Relaxed structures: Ni3Fe on amorphous ZrO2

The learned potential PET-MAD made the oxide and the electrode by melting and quenching. DFT then relaxed the atoms toward forces of 0.1 eV/Å.

A periodic stack of oxide and electrode (Fe27Ni82O84Zr42), relaxed in r2SCAN:
235
Lattice="10.5 0 0 0 10.5 0 0 0 25.1608" pbc="T T T"
Zr 3.252 2.467 0.035
Zr 0.943 5.847 0.268
Zr 9.26 9.193 0.698
Zr 9.854 2.253 0.804
O 7.866 7.561 0.799
Zr 6.636 0.943 0.93
O 0.116 0.288 1.125
O 5.096 2.587 1.117
O 0.284 4.112 1.08
O 0.109 7.585 1.132
O 3.347 0.371 1.217
O 4.912 7.995 1.246
O 7.833 2.695 1.391
O 4.612 5.412 1.735
Zr 6.506 4.277 1.786
O 7.555 9.787 1.763
O 2.426 2.639 1.913
O 2.417 8.625 2.132
O 1.884 5.868 2.176
Zr 1.685 0.006 2.391
Zr 6.853 7.946 2.536
Zr 3.628 7.017 2.685
O 7.283 5.857 2.776
O 5.661 0.746 2.851
O 10.287 2.309 2.874
Zr 4.141 2.279 3.119
Zr 1.145 3.94 3.07
Zr 0.594 7.397 3.183
O 8.869 7.76 3.369
O 0.309 9.45 3.503
O 5.689 3.593 3.553
O 10.331 5.483 3.636
O 5.208 7.446 3.808
O 2.676 0.853 3.942
O 8.335 0.581 3.99
O 2.966 3.837 4.055
O 2.341 7.2 4.377
Zr 8.528 5.866 4.465
O 8.197 3.872 4.576
O 7.094 8.933 4.616
Zr 6.376 0.415 4.695
Zr 9.395 2.2 4.769
Zr 9.222 9.356 4.872
O 4.773 1.835 5.139
O 0.649 3.287 5.06
O 6.587 5.8 5.448
O 10.422 7.621 5.375
Zr 6.166 3.688 5.577
O 4.866 9.679 5.63
O 10.185 0.537 5.709
Zr 3.213 0.379 5.847
O 7.278 1.849 5.925
Zr 5.655 7.682 5.866
Zr 2.508 3.718 6.048
O 4.389 4.407 6.235
Zr 1.848 7.427 6.382
O 1.96 9.45 6.489
O 1.512 5.347 6.682
O 3.887 7.16 6.707
Ni 9.081 7.204 6.742
O 2.48 1.922 6.939
Fe 10.165 5.122 7.304
Ni 7.119 5.829 7.299
Ni 0.108 0.159 7.455
Ni 8.498 1.354 7.463
Ni 5.181 9.942 7.627
Ni 6.144 1.739 7.718
Ni 4.414 5.445 7.869
Ni 8.324 3.917 7.96
Ni 6.837 8.105 8.022
Ni 8.932 9.088 8.151
Ni 3.783 1.371 8.359
Ni 2.59 9.553 8.392
Fe 10.187 2.684 8.49
Ni 0.182 7.176 8.526
Ni 6.087 3.967 8.667
Ni 1.996 5.395 8.658
Ni 4.347 7.798 8.666
Ni 7.078 10.34 8.929
Fe 1.523 1.115 9.047
Ni 8.468 6.718 9.042
Ni 3.722 3.664 9.351
Fe 7.669 2.237 9.524
Ni 6.117 6.229 9.519
Ni 0.406 9.328 9.452
Fe 9.456 0.617 9.601
Ni 10.15 5.013 9.587
Ni 2.074 7.628 9.819
Fe 4.471 10.102 9.826
Fe 5.362 1.987 9.969
Ni 1.413 3.365 10.014
Ni 6.144 8.469 10.242
Ni 7.802 4.653 10.274
Ni 3.761 5.899 10.258
Ni 8.421 9.169 10.643
Ni 3.083 1.691 10.767
Ni 9.517 3.005 10.842
Ni 10.201 7.378 10.799
Ni 2.234 9.863 10.802
Ni 5.472 4.293 10.962
Fe 1.429 5.696 11.056
Ni 6.548 0.238 11.17
Ni 3.896 8.146 11.168
Ni 0.727 1.307 11.261
Ni 7.778 6.941 11.349
Ni 3.143 3.965 11.693
Ni 7.121 2.641 11.787
Ni 9.541 5.297 11.914
Ni 10.392 9.629 11.86
Fe 8.792 0.962 12.021
Ni 5.476 6.513 11.957
Ni 4.155 0.001 12.211
Fe 4.835 2.281 12.334
Fe 0.821 3.54 12.335
Ni 1.527 7.89 12.401
Ni 5.86 8.805 12.518
Fe 7.225 4.911 12.649
Ni 3.178 6.162 12.687
Ni 9.498 7.577 12.996
Ni 2.527 1.935 13.12
Ni 1.883 10.215 13.101
Ni 8.995 3.311 13.211
Ni 8.033 9.525 13.242
Ni 4.92 4.495 13.328
Ni 6.202 0.665 13.426
Ni 0.808 5.731 13.46
Ni 3.691 8.415 13.485
Ni 0.162 1.472 13.577
Fe 7.167 7.168 13.686
Ni 2.497 4.171 14.034
Fe 6.676 2.971 14.166
Fe 10.151 9.739 14.276
Ni 8.368 1.306 14.357
Ni 8.974 5.575 14.354
Fe 4.896 6.616 14.426
Fe 4.236 2.393 14.7
Fe 0.245 3.582 14.809
Fe 4.064 10.464 14.786
Ni 0.32 7.455 14.936
Ni 6.164 9.15 14.861
Fe 2.007 8.849 14.969
Ni 6.645 5.154 15.145
Ni 2.57 6.371 15.109
Ni 1.776 0.754 15.279
Ni 8.579 7.926 15.306
Ni 4.174 4.504 15.636
Fe 6.213 0.999 15.693
Ni 8.508 3.535 15.659
Fe 10.058 1.341 16.039
Fe 4.159 8.271 16.037
Ni 8.201 10.145 16.018
Fe 2.149 2.892 16.143
Ni 0.194 5.477 16.12
Ni 6.421 7.271 16.332
Ni 5.925 3.158 16.466
Ni 0.358 9.591 16.575
Ni 8.37 5.771 16.763
Ni 3.95 1.486 16.913
Ni 4.301 6.263 17.035
Ni 2.821 9.865 16.998
Ni 2.22 4.994 17.135
Ni 1.913 7.504 17.086
Fe 7.875 1.88 17.2
Ni 9.99 7.543 17.172
Fe 5.619 9.781 17.155
Ni 0.035 3.244 17.287
Fe 7.973 8.491 17.586
Ni 1.27 1.047 17.701
Ni 9.281 0.097 18.145
O 6.675 3.165 18.255
O 4.678 5.34 18.688
O 8.312 5.335 18.718
O 5.512 0.185 18.831
O 3.526 2.084 18.886
Zr 10.425 5.647 19.008
Zr 6.511 6.382 18.994
O 1.181 7.289 19.046
O 1.945 4.878 19.074
O 8.215 1.394 19.224
O 10.28 3.49 19.26
O 7.168 8.312 19.32
Zr 4.989 3.388 19.381
Zr 0.829 9.287 19.388
Zr 3.175 6.663 19.546
O 1.444 0.789 19.675
Zr 8.224 3.426 19.667
Zr 3.702 0.138 19.814
Zr 1.762 2.917 19.934
O 2.906 8.837 19.94
Zr 7.146 10.307 19.949
O 9.38 9.623 19.993
O 5.079 7.129 20.348
O 6.513 4.617 20.45
O 3.504 3.87 20.771
O 5.744 2.245 21.032
O 9.922 5.696 20.957
O 5.353 9.949 21.271
O 2.732 6.421 21.501
O 3.129 1.004 21.584
O 8.615 3.069 21.619
O 0.713 8.652 21.607
O 7.71 0.075 21.931
O 1.165 3.403 21.882
Zr 9.243 9.124 22.02
O 7.571 7.841 22.134
Zr 5.504 8.004 22.069
Zr 6.158 3.999 22.432
O 10.167 0.426 22.649
Zr 2.839 4.544 22.575
Zr 5.077 1.038 22.733
Zr 9.827 4.648 22.672
O 7.755 5.158 22.811
O 4.787 5.483 22.848
Zr 1.994 7.749 22.897
O 3.795 8.697 22.953
Zr 1.638 0.681 23.069
Zr 8.534 1.612 23.077
O 4.231 2.982 23.241
O 1.199 5.766 23.307
O 6.626 2.24 23.55
O 3.52 0.73 24.011
O 5.82 7.487 24.028
O 9.239 8.523 23.981
O 9.53 3.055 24.065
Zr 7.813 6.803 24.097
O 1.7 9.468 24.13
O 9.588 5.803 24.415
O 1.368 2.003 24.52
O 5.665 10.399 24.635
O 2.946 4.548 24.773
O 2.817 7.198 24.852
O 8.494 0.699 24.99
Zr 4.639 6.057 24.965
O 6.498 5.144 25.09
Zr 3.749 9.322 25.122

A periodic stack of oxide and electrode (Fe27Ni82O84Zr42), relaxed in r2SCAN:
235
Lattice="10.5 0 0 0 10.5 0 0 0 25.6359" pbc="T T T"
Zr 7.064 0.911 0.317
Zr 1.935 3.164 0.279
Zr 6.598 5.602 0.345
O 5.755 9.66 0.283
O 3.038 1.292 0.474
O 0.477 4.562 0.744
Zr 9.277 3.259 0.794
Zr 9.34 8.812 0.87
O 0.146 7.108 1.067
O 2.795 6.266 1.264
O 0.299 2.07 1.411
O 8.354 5.145 1.489
O 7.587 2.639 1.707
O 0.578 9.623 1.65
O 8.552 0.083 1.873
Zr 2.159 8.185 1.896
O 5.737 1.094 2.027
O 3.192 3.407 2.063
O 5.641 5.073 2.074
O 3.495 9.734 2.311
Zr 3.781 1.401 2.374
O 8.563 7.668 2.456
Zr 0.04 0.656 2.873
Zr 3.586 5.222 2.865
Zr 9.984 6.156 2.856
Zr 7.246 4.214 3.178
O 1.96 1.296 3.339
O 6.339 9.274 3.29
Zr 7.298 0.693 3.503
O 3.514 7.417 3.545
O 0.924 7.637 3.458
O 9.287 4.27 3.617
O 9.091 1.721 3.858
O 1.896 5.314 4.103
Zr 4.53 9.125 4.144
O 6.58 2.62 4.226
Zr 7.586 7.922 4.319
O 4.261 0.815 4.418
O 6.852 5.829 4.408
O 8.662 9.701 4.365
O 4.293 4.531 4.708
O 9.327 6.69 4.659
O 0.488 0.113 4.917
Zr 1.881 7.348 5.226
Zr 2.284 0.909 5.322
Zr 9.62 2.98 5.375
O 5.652 7.893 5.369
O 6.58 0.402 5.526
O 1.076 2.879 5.469
O 2.878 9.29 5.529
Zr 5.439 2.087 5.882
Zr 2.482 4.357 5.925
Zr 5.438 5.894 5.928
O 3.413 2.463 6.232
O 3.44 6.357 6.245
Zr 9.562 9.897 6.18
O 0.332 8.218 6.26
O 8.839 4.511 6.401
O 0.933 5.745 6.444
O 8.182 8.156 6.366
O 6.084 3.928 6.455
O 9.181 1.411 6.614
Zr 9.467 6.453 6.686
Fe 6.781 10.309 7.286
Ni 2.889 9.865 7.503
Ni 7.54 3.947 7.756
Ni 2.714 1.796 7.971
Ni 5.148 4.008 8.13
Ni 0.85 8.423 8.08
Ni 3.697 6.188 8.191
Ni 7.617 8.034 8.187
Ni 5.204 8.403 8.231
Ni 0.944 5.83 8.418
Ni 4.83 0.423 8.491
Ni 8.921 1.512 8.565
Ni 0.271 3.345 8.557
Ni 0.862 0.374 8.656
Ni 6.311 6.099 8.7
Fe 6.584 1.957 8.815
Ni 2.568 4.147 8.869
Ni 9.376 9.559 8.912
Ni 9.038 5.037 9.197
Ni 2.906 8.358 9.228
Ni 9.674 7.25 9.427
Fe 7.127 10.018 9.557
Fe 4.093 2.553 9.712
Ni 2.921 0.221 9.962
Ni 1.551 2.206 10.103
Fe 6.843 4.057 10.067
Ni 4.563 4.91 10.143
Fe 4.628 7.137 10.219
Ni 0.817 8.995 10.324
Ni 4.893 9.43 10.346
Ni 2.379 6.298 10.352
Ni 6.961 7.677 10.407
Fe 9.409 3.116 10.531
Ni 0.572 4.71 10.594
Fe 9.958 0.512 10.698
Ni 7.786 1.462 10.93
Fe 5.469 1.203 10.979
Ni 8.949 8.718 11.168
Ni 2.748 4.09 11.294
Ni 8.552 6.009 11.329
Ni 0.363 6.88 11.521
Ni 2.835 8.543 11.618
Ni 6.161 5.7 11.845
Ni 1.437 0.359 11.894
Ni 3.277 1.835 11.88
Ni 5.088 3.421 11.873
Fe 6.7 9.779 11.86
Ni 7.582 3.59 12.194
Ni 5.338 7.96 12.227
Ni 1.024 2.813 12.285
Ni 3.772 6.009 12.345
Fe 4.225 10.272 12.574
Ni 9.35 2.045 12.729
Fe 0.138 8.957 12.698
Ni 9.747 4.458 12.785
Ni 7.562 7.696 12.912
Fe 8.56 10.427 12.945
Ni 1.412 5.11 13.107
Ni 6.837 1.541 13.241
Ni 1.849 7.354 13.395
Ni 3.211 3.683 13.599
Fe 7.777 5.413 13.635
Ni 9.747 6.805 13.674
Ni 2.19 9.673 13.783
Ni 4.658 1.862 13.936
Ni 5.903 4.003 13.948
Ni 2.242 1.469 13.998
Ni 4.024 8.213 13.955
Ni 0.027 0.416 14.144
Ni 5.639 6.446 14.224
Ni 6.334 9.562 14.236
Fe 0.382 2.991 14.528
Ni 8.767 8.897 14.622
Fe 8.337 3.001 14.654
Fe 3.309 5.872 14.651
Ni 0.523 8.555 15.024
Fe 4.037 10.471 15.096
Ni 8.037 0.583 15.342
Ni 0.922 6.317 15.288
Fe 9.409 5.07 15.466
Fe 7.559 7.077 15.454
Ni 6.359 2.354 15.71
Fe 4.349 3.738 15.692
Ni 1.889 4.241 15.669
Fe 2.769 8.255 15.838
Fe 6.942 4.77 16.012
Ni 5.254 8.307 15.973
Ni 1.493 10.447 16.011
Ni 10.021 1.646 16.191
Fe 2.377 1.995 16.27
Ni 5.919 0.174 16.415
Ni 9.78 9.82 16.54
Ni 9.681 7.369 16.564
Fe 4.72 5.983 16.684
Ni 7.583 9.054 16.759
Ni 2.465 6.249 16.998
Ni 4.506 1.915 17.218
Ni 3.415 10.259 17.298
Fe 8.662 3.328 17.411
Ni 0.276 5.319 17.402
Ni 0.701 3.003 17.638
Ni 6.482 6.988 17.635
Ni 1.275 8.63 17.624
Ni 3.07 3.902 17.722
Ni 5.609 4.02 17.747
Fe 8.436 5.771 17.862
Ni 3.945 7.88 17.992
Ni 0.345 0.494 18.23
Ni 2.433 1.598 18.567
O 7.588 8.527 18.63
O 4.287 9.654 18.791
O 1.105 4.439 18.958
Zr 9.563 8.448 19.211
O 5.641 3.093 19.405
O 8.573 3.106 19.377
Zr 2.182 6.233 19.512
O 1.106 8.092 19.542
Zr 6.015 9.228 19.671
O 9.638 10.436 19.683
O 8.816 6.147 19.812
Zr 2.607 9.54 20.135
Zr 9.967 4.402 20.159
Zr 3.83 2.94 20.28
O 3.521 7.546 20.291
O 6.878 0.359 20.522
O 2.628 1.186 20.52
O 3.139 4.798 20.65
O 6.244 7.515 20.725
Zr 7.077 2.981 20.835
O 0.865 5.995 21.225
O 9.327 8.458 21.329
O 4.527 9.623 21.263
Zr 8.76 10.451 21.555
O 0.547 3.322 21.673
O 5.285 2.243 21.785
O 8.633 4.218 21.773
O 6.217 4.6 21.836
Zr 7.75 6.244 21.78
O 1.431 9.668 21.803
Zr 4.62 7.558 22.128
O 7.853 1.799 22.334
O 3.101 3.007 22.415
Zr 5.617 0.357 22.541
Zr 1.747 1.256 22.473
Zr 1.947 4.681 22.455
O 10.198 0.906 22.617
Zr 0.59 7.852 22.661
O 7.239 9.649 22.791
O 4.032 5.634 23.005
O 9.308 6.506 22.992
O 2.682 7.651 23.005
O 6.452 6.94 23.134
Zr 9.432 2.784 23.253
Zr 4.958 3.793 23.342
O 3.27 0.507 23.455
O 4.901 9.018 23.631
O 1.245 5.882 23.99
O 0.997 2.649 24.132
O 5.675 1.251 24.408
O 10.431 8.289 24.447
Zr 6.736 8.486 24.512
O 9.111 4.331 24.59
O 6.237 4.112 24.795
Zr 3.228 6.53 24.842
O 3.292 4.265 24.867
O 8.649 1.918 25.008
Zr 9.97 6.124 24.994
O 8.169 9.788 25.179
Zr 3.909 10.136 25.192
O 5.187 6.897 25.415
O 8.034 7.127 25.463
O 2.777 8.502 25.554

A periodic stack of oxide and electrode (Fe27Ni82O84Zr42), relaxed in r2SCAN:
235
Lattice="10.5 0 0 0 10.5 0 0 0 25.1161" pbc="T T T"
O 2.668 2.141 0.037
Zr 7.273 9.426 0
O 5.307 5.386 0.107
Zr 7.371 2.094 0.227
O 9.316 3.127 0.188
Zr 3.574 4.143 0.162
O 1.328 8.171 0.44
O 0.572 0.701 0.728
O 9.288 8.723 0.783
O 8.466 0.51 0.871
O 6.018 0.314 1.039
O 2.527 5.73 0.962
O 7.616 5.952 1.088
O 3.021 10.162 1.19
O 10.389 5.766 1.521
O 1.128 3.309 1.643
Zr 5.624 6.675 1.681
O 4.222 8.066 1.849
O 6.89 8.364 1.795
O 7.28 3.046 2.018
Zr 2.123 1.462 2.112
Zr 9.538 3.78 2.13
O 3.863 3.926 2.267
Zr 8.867 7.085 2.291
Zr 2.189 8.51 2.265
Zr 9.745 10.322 2.331
O 4.168 1.371 2.352
Zr 5.147 9.835 2.698
Zr 2.072 4.923 2.872
O 9.818 1.87 3.027
Zr 5.524 2.715 3.011
O 10.444 8.321 3.008
O 1.22 10.342 3.077
O 8.513 5.132 3.198
O 5.763 6.072 3.492
O 2.269 6.856 3.496
O 6.241 0.865 3.734
O 3.472 9.576 3.827
O 0.278 4.215 3.937
O 2.143 1.977 4.152
O 6.023 8.847 4.209
O 8.862 10.051 4.185
O 8.465 7.316 4.375
O 2.885 4.768 4.806
Zr 0.076 2.292 4.907
O 5.373 3.194 4.898
Zr 9.22 5.315 5.046
Zr 2.431 0.058 5.174
Zr 6.251 7.047 5.215
Zr 10.137 8.592 5.198
Zr 7.146 10.255 5.209
O 0.319 6.603 5.289
O 8.858 3.214 5.593
Zr 2.439 6.618 5.678
O 1.732 8.675 5.734
O 0.377 0.424 5.761
O 7.223 5.288 5.781
O 4.383 7.073 5.929
Zr 3.506 3.212 6.002
O 3.741 1.153 6.227
O 1.435 3.04 6.3
O 6.939 1.302 6.466
Zr 6.857 3.313 6.525
O 6.855 8.662 6.51
O 5.002 4.057 7.225
Ni 10.338 6.465 7.157
Ni 8.586 8.29 7.31
Ni 9.529 3.586 7.451
Ni 8.124 5.745 7.473
Ni 1.291 4.437 7.641
Ni 10.12 10.21 7.628
Fe 1.028 1.748 7.687
Ni 1.976 9.048 7.745
Ni 4.261 7.144 7.843
Ni 7.592 0.35 8.01
Ni 3.517 0.569 8.069
Ni 3.57 4.944 8.292
Ni 1.809 6.669 8.387
Ni 6.326 8.447 8.359
Ni 5.952 5.471 8.541
Ni 5.314 3.053 8.851
Fe 10.436 8.17 8.855
Ni 2.882 2.663 9.051
Ni 7.872 4.024 9.059
Ni 9.933 5.318 9.106
Ni 4.062 8.96 9.171
Fe 9.37 1.137 9.336
Ni 5.629 0.205 9.512
Ni 1.398 0.471 9.524
Fe 0.278 3.026 9.521
Fe 7.869 6.79 9.521
Ni 8.534 9.348 9.523
Ni 7.138 1.884 9.84
Fe 1.827 4.717 9.991
Ni 3.218 6.655 10.149
Ni 5.441 7.074 10.092
Ni 1.932 8.716 10.152
Ni 3.546 0.243 10.605
Ni 4.055 4.346 10.599
Ni 0.63 6.655 10.618
Fe 6.445 4.461 10.793
Fe 6.629 8.949 10.767
Ni 4.915 2.151 10.914
Ni 8.861 3.036 10.944
Ni 10.446 9.721 10.977
Fe 2.244 2.196 11.152
Ni 0.108 1.477 11.414
Ni 8.931 5.348 11.371
Ni 8.288 0.385 11.497
Fe 9.221 7.859 11.457
Ni 3.842 8.544 11.571
Ni 7.022 6.696 11.791
Ni 0.489 4.001 11.89
Ni 4.694 6.1 12.113
Fe 5.74 0.193 12.203
Ni 6.935 2.317 12.171
Fe 2.355 5.98 12.25
Ni 1.26 8.167 12.404
Ni 1.942 10.438 12.353
Ni 2.825 3.781 12.618
Ni 5.089 3.744 12.791
Ni 3.694 1.492 12.885
Fe 0.04 6.204 12.893
Ni 5.732 8.299 12.957
Ni 9.335 2.364 13.091
Fe 7.983 9.03 13.077
Fe 7.344 4.411 13.153
Fe 10.249 10.459 13.404
Ni 1.216 2.13 13.517
Ni 8.406 6.599 13.594
Fe 3.61 7.571 13.726
Ni 4.025 9.883 13.804
Fe 7.865 0.928 13.865
Fe 9.542 4.393 13.987
Ni 5.992 6.206 14.051
Ni 5.716 1.78 14.282
Ni 1.349 4.43 14.28
Ni 3.726 5.258 14.354
Fe 10.05 8.227 14.41
Ni 1.772 9.073 14.499
Fe 1.609 6.693 14.565
Fe 6.371 9.852 14.627
Ni 3.582 2.868 14.763
Ni 2.356 0.729 15
Ni 7.896 3.015 15.124
Ni 5.704 4.019 15.079
Ni 7.468 7.768 15.39
Ni 5.071 8.234 15.432
Fe 9.914 1.623 15.489
Ni 7.725 5.358 15.543
Fe 8.69 9.858 15.463
Ni 9.908 6.223 15.559
Fe 4.656 0.265 15.912
Ni 1.618 2.839 15.971
Ni 3.321 6.885 16.141
Ni 7.09 1.096 16.24
Ni 10.094 3.875 16.163
Ni 0.49 10.126 16.204
Ni 5.456 5.984 16.293
Ni 1.449 5.268 16.525
Ni 1.063 7.764 16.543
Ni 3.674 4.39 16.623
Fe 2.908 9.27 16.642
Ni 5.094 2.393 16.739
Fe 9.211 8.036 17.06
Ni 2.963 1.401 17.167
Ni 6.811 4.017 17.18
Ni 6.913 9.329 17.181
Ni 8.689 2.59 17.447
Ni 9.01 0.312 17.506
Ni 8.975 5.272 17.583
Ni 4.95 7.846 17.625
Ni 0.453 1.722 17.696
Ni 7.158 6.783 17.708
O 1.306 6.465 18.055
O 3.506 4.641 18.502
O 4.383 1.718 18.571
O 2.576 9.348 18.612
O 9.95 8.332 18.925
Zr 4.533 10.156 18.903
O 6.661 3.773 19.015
Zr 3.154 6.584 18.985
O 6.522 9.873 19.031
Zr 0.736 9.971 19.1
O 9.403 4.683 19.387
Zr 4.681 3.466 19.586
O 4.66 7.93 19.554
Zr 0.086 6.405 19.673
O 6.883 6.514 19.684
Zr 7.964 8.634 19.713
O 1.228 1.459 19.788
Zr 0.064 3.057 20.17
Zr 7.633 4.696 20.503
O 1.766 7.318 20.454
O 1.135 4.731 20.551
O 8.987 10.227 20.575
O 3.925 5.598 20.808
O 3.935 10.419 20.837
O 9.118 7.037 20.92
O 3.506 2.782 21.11
O 1.282 9.81 21.076
O 8.866 2.796 21.212
Zr 5.45 6.895 21.22
O 5.923 3.912 21.279
O 6.408 1.181 21.433
O 6.848 8.623 21.563
Zr 2.356 0.991 21.698
Zr 8.403 0.902 22.054
Zr 2.451 4.488 22.17
O 4.214 8.161 22.215
Zr 2.15 8.264 22.232
O 1.232 2.674 22.297
O 7.103 5.939 22.252
Zr 5.388 9.979 22.29
Zr 5.509 2.664 22.782
Zr 8.675 7.555 22.806
O 4.142 1.094 23.04
O 2.185 6.369 23.058
O 0.254 7.974 23.232
O 4.083 4.095 23.293
O 10.05 1.106 23.412
O 8.715 9.521 23.413
O 2.003 10.102 23.405
O 6.968 0.788 23.72
O 7.203 3.472 23.712
O 9.333 5.945 23.944
O 1.512 4.323 24.18
O 7.134 7.552 24.192
O 5.226 9.483 24.225
Zr 7.253 5.431 24.339
Zr 0.12 9.743 24.369
Zr 0.613 2.483 24.524
Zr 0.831 6.326 24.752
Zr 4.242 0.637 25.077
O 5.246 2.537 25.073

A periodic stack of oxide and electrode (Fe27Ni82O84Zr42), relaxed in r2SCAN:
235
Lattice="10.5 0 0 0 10.5 0 0 0 25.0574" pbc="T T T"
Zr 0.236 7.565 0.054
Zr 7.294 8.96 0.06
Zr 3.577 9.581 0.134
O 6.063 4.197 0.224
Zr 7.783 5.561 0.343
O 2.351 6.063 0.288
O 8.047 0.341 0.37
O 8.657 3.479 0.445
Zr 6.99 2.218 0.463
Zr 4.488 5.941 0.638
O 10.441 1.59 1.1
O 8.556 7.538 1.091
O 2.618 0.129 1.442
O 0.558 4.062 1.383
O 4.019 7.912 1.379
O 10.469 9.376 1.367
O 5.443 1.61 1.643
O 3.627 4.405 1.833
O 6.325 9.267 1.895
O 0.557 6.98 2.022
O 5.876 6.202 2.156
O 8.405 5.146 2.296
Zr 1.776 5.378 2.272
O 7.797 2.134 2.435
Zr 0.995 0.436 2.51
Zr 9.439 3.322 2.574
Zr 4.233 2.696 2.866
Zr 9.501 8.125 2.996
Zr 6.907 0.393 3.072
Zr 5.194 8.009 3.065
O 2.413 1.825 3.288
O 8.751 10.018 3.302
O 7.713 7.463 3.712
O 10.351 1.798 3.769
O 5.754 3.851 3.776
O 0.498 4.384 3.825
Zr 7.073 5.433 3.806
O 2.881 6.385 3.753
O 0.638 9.467 3.982
O 3.595 8.995 4.115
O 5.223 1.336 4.191
O 6.152 9.416 4.416
O 8.449 3.938 4.548
O 10.494 6.972 4.633
O 3.264 3.722 4.659
O 5.489 6.687 4.742
Zr 1.925 7.957 4.774
Zr 1.45 2.791 4.898
O 7.803 1.187 4.961
Zr 9.568 0.241 5.195
Zr 6.485 2.636 5.405
Zr 4.023 5.392 5.44
Zr 9.822 5.277 5.52
Zr 4.522 10.205 5.619
Zr 7.092 7.984 5.746
O 0.95 0.996 5.807
O 7.857 6.027 5.786
O 8.857 8.967 5.821
O 0.795 4.138 6.311
O 5.679 4.36 6.306
O 2.667 6.707 6.275
O 5.53 1.291 6.626
O 5.372 8.73 6.62
Ni 2.153 10.473 6.835
Ni 2.423 8.241 7.412
Ni 0.43 1.599 7.515
Ni 7.194 5.021 7.503
Ni 3.898 1.539 7.623
Ni 9.454 8.527 7.622
Ni 6.858 1.349 7.955
Ni 0.132 3.891 8.034
Ni 4.65 4.13 7.955
Ni 2.894 5.827 7.981
Ni 9.008 0.495 8.129
Ni 8.589 2.938 8.211
Ni 2.405 3.441 8.224
Fe 7.485 7.184 8.379
Ni 5.438 8.403 8.44
Ni 9.585 5.939 8.522
Ni 3.502 9.878 8.652
Ni 0.582 9.853 8.884
Ni 7.387 9.582 9.017
Ni 2.087 1.146 9.146
Fe 0.913 7.521 9.079
Ni 5.452 6.01 9.193
Fe 6.555 3.463 9.255
Ni 5.398 0.548 9.495
Ni 3.509 7.485 9.468
Ni 1.2 5.242 9.588
Ni 10.252 1.799 9.677
Fe 4.043 2.626 9.651
Ni 7.758 5.434 9.916
Fe 9.019 7.941 9.876
Ni 7.885 1.627 10.121
Fe 3.416 4.975 10.19
Ni 9.755 4.06 10.307
Ni 9.267 10.216 10.372
Ni 1.636 2.952 10.505
Ni 2.274 9.231 10.518
Ni 6.662 7.681 10.557
Ni 4.726 9.171 10.67
Ni 3.481 0.743 11.078
Ni 5.742 2.168 11.159
Fe 10.211 6.265 11.182
Ni 2.11 6.907 11.243
Fe 5.682 4.71 11.265
Ni 6.872 10.206 11.251
Ni 0.948 0.526 11.411
Ni 4.622 6.844 11.499
Fe 0.238 8.637 11.457
Ni 7.759 3.685 11.575
Fe 3.615 2.999 11.997
Ni 1.521 4.702 11.992
Ni 9.767 2.345 12.07
Ni 7.929 6.141 12.141
Ni 8.359 8.486 12.103
Ni 9.312 0.073 12.593
Ni 7.463 1.551 12.593
Ni 3.333 8.632 12.6
Ni 5.751 8.593 12.666
Ni 5.094 0.461 12.92
Ni 1.532 2.368 12.855
Ni 9.79 4.698 12.892
Fe 3.683 5.189 12.878
Ni 2.659 0.353 13.309
Ni 5.705 3.205 13.276
Ni 6.179 5.455 13.511
Ni 1.702 6.683 13.538
Ni 9.797 7.15 13.525
Ni 1.077 9.052 13.498
Ni 7.267 10.004 13.719
Ni 8.016 3.384 13.873
Ni 0.412 0.657 14.118
Fe 4.597 7.059 14.089
Ni 7.354 7.61 14.069
Fe 3.782 2.573 14.344
Fe 1.925 4.192 14.309
Fe 10.374 2.945 14.421
Ni 8.285 5.552 14.648
Ni 9.387 9.319 14.595
Ni 8.648 1.246 14.675
Fe 6.261 1.38 14.831
Fe 2.975 8.569 14.934
Ni 4.509 4.835 15.118
Fe 5.584 9.102 15.112
Ni 4.016 0.407 15.184
Fe 10.493 5.475 15.204
Ni 1.809 1.947 15.427
Fe 0.614 7.868 15.514
Ni 6.694 4.035 15.733
Fe 2.434 6.072 15.678
Ni 6.371 6.397 15.882
Ni 1.662 10.141 15.984
Ni 8.983 3.534 16.06
Fe 8.586 7.607 16.11
Fe 7.781 10.077 16.223
Ni 10.1 1.279 16.4
Ni 5.074 2.559 16.454
Ni 3.047 3.629 16.49
Fe 4.357 7.077 16.678
Ni 7.558 1.897 16.831
Fe 0.726 3.736 16.862
Ni 8.379 5.518 17.044
Ni 3.886 9.4 16.953
Ni 10.041 9.396 16.988
Fe 5.596 0.397 17.199
Ni 3.199 1.227 17.201
Ni 2.175 7.889 17.336
Ni 6.346 8.49 17.275
Ni 4.951 4.802 17.412
Fe 0.188 6.379 17.435
Ni 2.523 5.468 17.833
O 0.163 10.193 18.608
O 7.736 2.341 18.729
O 0.475 2.986 18.665
O 7.833 5.836 18.845
O 2.951 1.415 19.034
O 5.443 7.867 18.965
O 5.789 0.288 19.108
Zr 7.813 0.355 19.161
O 5.122 4.524 19.336
O 2.716 8.224 19.306
Zr 7.155 4.041 19.449
O 0.02 6.583 19.402
Zr 0.654 8.52 19.602
Zr 0.879 1.284 19.682
O 2.575 4.922 19.711
Zr 4.038 6.544 19.787
Zr 7.268 7.402 19.807
Zr 3.94 10.129 19.762
Zr 0.505 4.652 19.873
O 8.524 9.027 19.926
Zr 3.683 3.126 20.018
O 9.481 1.205 20.426
O 8.977 4.194 20.66
O 2.003 10.183 20.735
O 1.747 2.623 21.031
O 5.787 6.492 21.075
O 4.272 1.376 21.186
O 7.205 0.433 21.306
O 6.594 3.276 21.259
O 4.658 9.212 21.525
O 3.165 6.968 21.61
O 8.372 7.139 21.62
O 0.192 8.778 21.574
O 0.737 5.174 21.817
Zr 8.418 2.218 21.877
O 3.834 3.926 21.893
Zr 8.722 9.334 22.019
Zr 9.239 5.499 22.426
Zr 2.19 8.85 22.459
Zr 5.49 0.439 22.674
Zr 2.72 2.091 22.834
Zr 5.33 7.502 22.785
O 9.242 0.572 22.953
O 9.582 3.392 23.011
Zr 5.655 3.872 23.04
O 6.851 8.986 22.963
Zr 2.393 5.634 23.102
O 3.252 0.071 23.268
O 7.415 5.061 23.271
O 1.113 7.152 23.291
O 6.976 2.046 23.447
O 4.511 5.585 23.627
O 4.579 2.226 23.718
O 1.014 1.473 23.842
O 3.656 8.014 23.802
O 2.003 3.781 23.883
O 9.247 8.75 24.048
O 1.389 9.295 24.381
O 9.674 5.801 24.456
O 5.442 10.126 24.605
Zr 10.184 0.097 24.693
Zr 0.198 3.185 24.66
O 6.269 7.091 24.716
